Relaxed structures from a DFT study of As on O's site in Ta2O5 (C2/c)

They can include metastable forms and reference structures, such as a clean host or a free molecule. Learned potentials proposed many of the starting structures, and made any amorphous part.

A periodic cell (AsO49Ta20, charge +4, net moment 1 μB), relaxed in DD-RSH-CAM:
70
Lattice="6.4114 -7.3006 0.0282 -7.7548 -2.4335 5.341 -5.068 -7.3006 -5.3974" pbc="T T T"
Ta -0.696 -13.409 -4.152
Ta -3.597 -10.907 -3.959
O -5.366 -6.754 -4.04
Ta -3.599 -6.012 -3.995
O -1.762 -14.896 -3.369
O -1.778 -10.033 -3.374
O -4.326 -9.473 -2.864
O 2.116 -11.914 -2.722
O -0.773 -12.406 -2.619
O -7.102 -9.858 -2.635
O -0.79 -7.49 -2.645
O -3.282 -11.828 -2.065
O 3.077 -9.297 -2.065
O -3.259 -6.959 -2.083
Ta -1.397 -10.98 -1.485
Ta -7.792 -8.427 -1.464
Ta -1.427 -6.047 -1.472
Ta -4.311 -13.36 -1.372
O -6.122 -12.7 -1.427
Ta -4.164 -8.463 -1.374
Ta 2.238 -10.803 -1.292
O 0.335 -5.396 -1.297
O 0.393 -10.393 -1.245
O -5.986 -7.771 -1.161
Ta 2.042 -6.154 -0.968
O -8.886 -11.837 -0.753
O -2.501 -14.236 -0.732
O -2.496 -9.443 -0.718
O -2.555 -4.555 -0.661
O 3.943 -6.973 -0.643
O -4.968 -14.78 -0.156
O 1.451 -7.702 -0.128
O 1.477 -2.673 -0.142
O -7.931 -14.361 -0.017
O -7.85 -9.455 0.049
O -1.379 -7.093 0.023
O -1.467 -2.142 0.01
O -1.436 -11.929 0.087
O -5.061 -9.608 0.181
O -3.776 -7.577 0.516
O -4.005 -12.415 0.565
O -10.347 -10.015 0.588
O 2.437 -5.202 0.671
O -3.94 -2.796 0.664
Ta -8.523 -10.934 1.178
Ta -2.003 -8.526 1.174
Ta -8.619 -6.027 1.165
As -4.774 -5.128 1.187
Ta -1.988 -3.508 1.215
O -6.734 -11.612 1.287
O -6.989 -6.957 1.284
O -0.294 -4.312 1.316
Ta -4.97 -11.022 1.417
O -0.281 -9.251 1.367
Ta -5.403 -7.899 1.419
Ta 1.477 -8.572 1.544
O -3.163 -9.976 2.01
O -9.606 -7.57 1.979
O -3.179 -5.027 1.972
O -5.751 -9.419 2.549
O 0.757 -7.033 2.497
O -5.657 -4.423 2.466
O -2.139 -7.495 2.684
O -8.612 -5.036 2.705
O -4.739 -7.228 3.121
O -4.56 -2.07 3.348
Ta -2.783 -6.086 3.848
Ta -2.689 -10.814 3.856
O -0.957 -10.194 4.051
Ta -5.589 -3.606 4.162

A periodic cell (AsO49Ta20, charge +3), relaxed in DD-RSH-CAM:
70
Lattice="6.4114 -7.3006 0.0282 -7.7548 -2.4335 5.341 -5.068 -7.3006 -5.3974" pbc="T T T"
Ta -0.695 -13.403 -4.159
Ta -3.6 -10.898 -3.971
O -5.371 -6.761 -4.046
Ta -3.596 -6.032 -3.993
O -1.758 -14.877 -3.353
O -1.778 -10.032 -3.376
O -4.321 -9.48 -2.854
O 2.094 -11.967 -2.664
O -0.782 -7.472 -2.669
O -0.766 -12.401 -2.624
O -7.102 -9.851 -2.623
O -3.288 -11.83 -2.062
O -3.248 -6.983 -2.078
O 3.067 -9.325 -2.04
O -6.149 -12.703 -1.456
Ta -1.402 -10.988 -1.483
Ta -7.795 -8.411 -1.46
Ta -1.422 -6.045 -1.466
Ta -4.34 -13.344 -1.368
Ta -4.171 -8.473 -1.355
O 0.336 -5.379 -1.292
Ta 2.203 -10.869 -1.225
O 0.372 -10.372 -1.246
O -5.982 -7.748 -1.162
Ta 2.042 -6.138 -0.97
O -8.891 -11.839 -0.772
O -2.522 -14.235 -0.729
O -2.492 -9.468 -0.718
O -2.503 -4.549 -0.662
O 3.943 -6.988 -0.626
O 1.484 -2.675 -0.156
O -4.985 -14.759 -0.13
O 1.431 -7.664 -0.113
O -7.929 -14.358 -0.028
O -7.865 -9.471 0.023
O -1.353 -7.114 0.008
O -1.413 -2.16 0.025
O -1.42 -11.955 0.085
O -5.07 -9.578 0.208
O -3.728 -7.597 0.492
O -4.018 -12.388 0.574
O -10.358 -10.017 0.576
O 2.448 -5.191 0.683
O -3.864 -2.689 0.66
As -4.801 -5.206 1.081
Ta -8.538 -10.929 1.165
Ta -1.995 -8.544 1.174
Ta -8.644 -6.033 1.161
Ta -2.004 -3.521 1.234
O -6.74 -11.584 1.294
O -7.062 -7.048 1.279
O -0.292 -4.309 1.327
O -0.264 -9.254 1.359
Ta -5.378 -7.802 1.427
Ta -4.978 -10.992 1.464
Ta 1.492 -8.568 1.538
O -3.19 -5.04 1.925
O -3.146 -9.987 2.015
O -9.636 -7.57 1.985
O -5.628 -4.392 2.406
O 0.758 -7.03 2.515
O -5.708 -9.375 2.574
O -2.127 -7.508 2.675
O -8.606 -5.053 2.706
O -4.702 -7.194 3.183
O -4.56 -2.053 3.353
Ta -2.824 -6.098 3.821
Ta -2.703 -10.847 3.876
O -0.964 -10.215 4.031
Ta -5.59 -3.624 4.089

A periodic cell (AsO49Ta20, charge +2, net moment 1 μB), relaxed in DD-RSH-CAM:
70
Lattice="6.4114 -7.3006 0.0282 -7.7548 -2.4335 5.341 -5.068 -7.3006 -5.3974" pbc="T T T"
Ta -0.767 -13.393 -4.142
O -5.392 -6.762 -4.066
Ta -3.734 -11.026 -3.967
Ta -3.63 -6.115 -3.996
O -1.798 -14.951 -3.378
O -1.748 -10.044 -3.387
O 2.162 -11.816 -2.908
O -4.256 -9.503 -2.842
O -7.264 -10.026 -2.668
O -0.79 -12.407 -2.609
O -0.831 -7.503 -2.59
O 3.177 -9.246 -2.071
O -3.32 -6.935 -2.057
O -3.246 -11.813 -2.045
Ta -1.464 -10.81 -1.627
Ta 2.135 -10.738 -1.461
O 0.306 -10.134 -1.507
Ta -7.853 -8.528 -1.528
O -6.078 -7.87 -1.445
Ta -1.472 -6.057 -1.444
Ta -4.24 -13.385 -1.286
O -6.019 -12.694 -1.33
Ta -4.288 -8.502 -1.329
O 0.311 -5.442 -1.261
Ta 2.061 -6.198 -1.111
O -2.415 -14.251 -0.704
O -8.824 -11.824 -0.679
O -2.446 -9.419 -0.68
O -2.666 -4.571 -0.73
O 3.96 -6.988 -0.621
As -5.67 -5.22 -0.278
O -4.948 -9.957 -0.205
O -4.89 -14.832 -0.143
O 1.442 -7.685 -0.135
O 1.473 -2.719 -0.071
O -0.992 -12.024 -0.011
O -1.523 -2.26 0.038
O -7.836 -14.342 0.115
O -7.863 -9.453 0.053
O -1.515 -7.031 0.096
O -3.805 -12.39 0.601
O -10.346 -10.058 0.626
O -3.987 -7.659 0.648
O -4.025 -2.817 0.605
O 2.419 -5.256 0.725
Ta -8.477 -10.898 1.191
Ta -8.586 -6.117 1.226
Ta -2.264 -3.744 1.216
O -6.678 -11.517 1.348
Ta -2.076 -8.5 1.259
O -0.425 -4.346 1.299
Ta -4.904 -10.824 1.382
O -0.332 -9.209 1.367
Ta 1.447 -8.586 1.501
O -6.832 -6.925 1.472
Ta -5.044 -6.526 1.797
O -3.088 -10.018 1.979
O -9.541 -7.592 1.981
O -3.202 -5.273 2.031
O -5.544 -9.304 2.504
O 0.803 -7.037 2.559
O -5.638 -4.775 2.64
O -8.54 -5.072 2.703
O -2.155 -7.529 2.798
O -4.632 -2.141 3.314
O -4.619 -7 3.606
Ta -2.736 -10.925 3.957
Ta -2.714 -6.046 3.984
O -7.373 -2.99 4.03
Ta -5.618 -3.718 4.108

A periodic cell (AsO49Ta20, charge +1), relaxed in DD-RSH-CAM:
70
Lattice="6.4114 -7.3006 0.0282 -7.7548 -2.4335 5.341 -5.068 -7.3006 -5.3974" pbc="T T T"
Ta -0.769 -13.4 -4.142
O -5.383 -6.738 -4.042
Ta -3.62 -6.081 -3.971
Ta -3.695 -11.009 -3.949
O -1.786 -14.945 -3.37
O -1.748 -10.046 -3.369
O 2.211 -11.775 -2.928
O -4.229 -9.497 -2.81
O -7.281 -10.048 -2.654
O -0.814 -12.385 -2.638
O -0.82 -7.512 -2.571
O -3.245 -11.812 -2.023
O 3.195 -9.259 -2.047
O -3.314 -6.926 -2.038
Ta -1.445 -10.839 -1.564
O 0.319 -10.123 -1.48
Ta -7.88 -8.551 -1.51
O -6.092 -7.979 -1.479
Ta 2.122 -10.758 -1.418
Ta -1.457 -6.056 -1.437
Ta -4.24 -13.378 -1.274
O -6.02 -12.701 -1.322
Ta -4.284 -8.496 -1.299
O 0.318 -5.422 -1.262
Ta 2.082 -6.145 -1.151
O -2.407 -14.254 -0.686
O -8.822 -11.822 -0.666
O -2.434 -9.424 -0.67
O -2.635 -4.572 -0.717
O 3.965 -6.978 -0.624
As -5.634 -5.332 -0.407
O -4.924 -9.958 -0.167
O -4.881 -14.844 -0.148
O 1.458 -7.627 -0.118
O 1.474 -2.697 -0.053
O -1.014 -12.039 -0.027
O -7.831 -14.343 0.11
O -7.868 -9.462 0.076
O -1.489 -7.028 0.103
O -1.487 -2.245 0.054
O -3.809 -12.401 0.613
O -3.983 -2.769 0.607
O -10.341 -10.049 0.652
O -3.938 -7.659 0.669
O 2.433 -5.233 0.721
Ta -8.486 -10.92 1.216
Ta -8.546 -6.114 1.23
Ta -2.231 -3.728 1.214
O -6.685 -11.539 1.345
Ta -2.078 -8.495 1.273
O -0.396 -4.328 1.32
Ta -4.905 -10.861 1.402
O -0.32 -9.199 1.356
Ta 1.455 -8.563 1.477
O -6.819 -6.882 1.541
Ta -5.012 -6.395 1.709
O -3.087 -10.012 1.99
O -9.515 -7.595 1.986
O -3.169 -5.257 2.029
O -5.566 -9.37 2.529
O 0.818 -7.027 2.57
O -8.529 -5.053 2.704
O -5.616 -4.731 2.672
O -2.118 -7.526 2.81
O -4.636 -2.122 3.324
O -4.597 -7.002 3.56
Ta -2.741 -10.924 3.956
Ta -2.728 -6.047 3.984
O -0.968 -10.267 4.062
Ta -5.623 -3.681 4.134

A periodic cell (AsO49Ta20, net moment 1 μB), relaxed in DD-RSH-CAM:
70
Lattice="6.4114 -7.3006 0.0282 -7.7548 -2.4335 5.341 -5.068 -7.3006 -5.3974" pbc="T T T"
Ta -0.801 -13.378 -4.097
O -5.386 -6.681 -3.994
Ta -3.6 -6.045 -3.977
Ta -3.675 -10.897 -3.869
O -1.807 -14.955 -3.391
O -1.766 -10.044 -3.357
O 2.261 -11.723 -2.983
O -4.229 -9.411 -2.769
O -7.352 -10.076 -2.673
O -0.837 -12.407 -2.568
O -0.71 -7.535 -2.584
O -3.149 -6.96 -2.134
O -3.278 -11.804 -2.016
O 3.19 -9.291 -2.042
Ta -7.948 -8.575 -1.504
O -6.183 -8.087 -1.507
Ta -1.41 -6.064 -1.474
Ta -1.476 -10.876 -1.434
Ta 2.145 -10.785 -1.402
O 0.337 -10.249 -1.399
Ta -4.255 -13.389 -1.287
O -6.033 -12.702 -1.341
O 0.364 -5.402 -1.3
Ta -4.315 -8.34 -1.212
Ta 2.11 -6.129 -1.153
O -2.441 -14.256 -0.695
O -8.848 -11.853 -0.701
O -2.435 -9.361 -0.678
As -5.168 -5.753 -0.711
O -2.513 -4.541 -0.749
O 3.974 -6.973 -0.611
O -4.902 -14.884 -0.201
O -4.918 -9.918 -0.153
O 1.456 -7.621 -0.123
O 1.461 -2.698 -0.076
O -7.847 -14.335 0.118
O -1.428 -11.904 0.09
O -7.909 -9.495 0.071
O -1.486 -7.008 0.092
O -1.508 -2.208 0.083
O -3.935 -12.457 0.636
O -10.348 -10.065 0.61
O -4.021 -2.833 0.572
O 2.445 -5.196 0.728
O -3.923 -7.744 0.791
Ta -8.487 -10.962 1.229
Ta -8.55 -6.056 1.214
Ta -2.185 -3.729 1.197
O -6.694 -11.573 1.32
O -0.325 -9.206 1.327
Ta -2.109 -8.488 1.265
Ta -4.915 -10.87 1.377
Ta 1.435 -8.575 1.447
O -0.364 -4.291 1.361
O -6.805 -6.804 1.454
Ta -5.032 -6.22 1.704
O -9.499 -7.618 1.946
O -3.08 -10.045 2.008
O -3.163 -5.26 2.004
O -5.576 -9.429 2.569
O 0.811 -7.043 2.554
O -5.629 -4.651 2.596
O -2.072 -7.538 2.824
O -8.546 -5.092 2.759
O -4.685 -2.135 3.308
O -4.557 -7.044 3.466
Ta -2.764 -10.921 3.95
Ta -2.727 -6.075 3.974
O -0.98 -10.271 4.068
Ta -5.641 -3.663 4.181

A periodic cell (AsO49Ta20, charge -1), relaxed in DD-RSH-CAM:
70
Lattice="6.4114 -7.3006 0.0282 -7.7548 -2.4335 5.341 -5.068 -7.3006 -5.3974" pbc="T T T"
Ta -0.811 -13.368 -4.115
O -5.393 -6.665 -3.986
Ta -3.597 -6.045 -3.972
Ta -3.665 -10.869 -3.853
O -1.793 -14.95 -3.384
O -1.772 -10.03 -3.348
O 2.283 -11.726 -2.971
O -7.34 -10.072 -2.659
O -4.229 -9.405 -2.748
O -0.876 -12.375 -2.602
O -0.703 -7.533 -2.581
O -3.148 -6.969 -2.124
O -3.29 -11.798 -2.007
O 3.182 -9.316 -2.026
Ta -7.945 -8.569 -1.496
O -6.171 -8.094 -1.494
Ta -1.418 -6.06 -1.457
O -6.048 -12.719 -1.359
Ta -1.467 -10.88 -1.417
Ta 2.131 -10.836 -1.357
O 0.33 -10.225 -1.381
Ta -4.265 -13.37 -1.262
O 0.355 -5.41 -1.284
Ta -4.305 -8.318 -1.177
Ta 2.125 -6.075 -1.19
O -2.431 -14.255 -0.68
O -8.847 -11.846 -0.707
O -2.432 -9.357 -0.672
As -5.282 -5.73 -0.734
O -2.449 -4.519 -0.742
O 3.975 -6.963 -0.62
O -4.903 -14.889 -0.197
O -4.912 -9.925 -0.133
O 1.474 -7.582 -0.106
O 1.466 -2.684 -0.069
O -7.844 -14.329 0.111
O -1.481 -11.888 0.112
O -7.903 -9.486 0.079
O -1.498 -7.022 0.102
O -1.494 -2.182 0.106
O -3.964 -12.471 0.636
O -10.347 -10.06 0.614
O -4.003 -2.815 0.586
O 2.446 -5.18 0.723
O -3.922 -7.779 0.813
Ta -8.504 -10.95 1.233
Ta -8.495 -6.098 1.236
Ta -2.159 -3.708 1.199
O -6.712 -11.578 1.307
O -0.309 -9.204 1.336
Ta -2.094 -8.517 1.275
Ta -4.926 -10.903 1.385
Ta 1.45 -8.541 1.44
O -0.351 -4.282 1.371
O -6.816 -6.824 1.524
Ta -4.962 -6.168 1.533
O -3.077 -10.06 2.01
O -9.499 -7.636 1.954
O -3.13 -5.255 1.985
O -5.575 -9.453 2.58
O 0.826 -7.039 2.576
O -5.592 -4.641 2.579
O -2.077 -7.551 2.822
O -8.551 -5.099 2.773
O -4.674 -2.125 3.319
O -4.567 -7.016 3.463
Ta -2.775 -10.934 3.941
Ta -2.762 -6.08 3.959
O -0.987 -10.28 4.051
Ta -5.64 -3.672 4.141
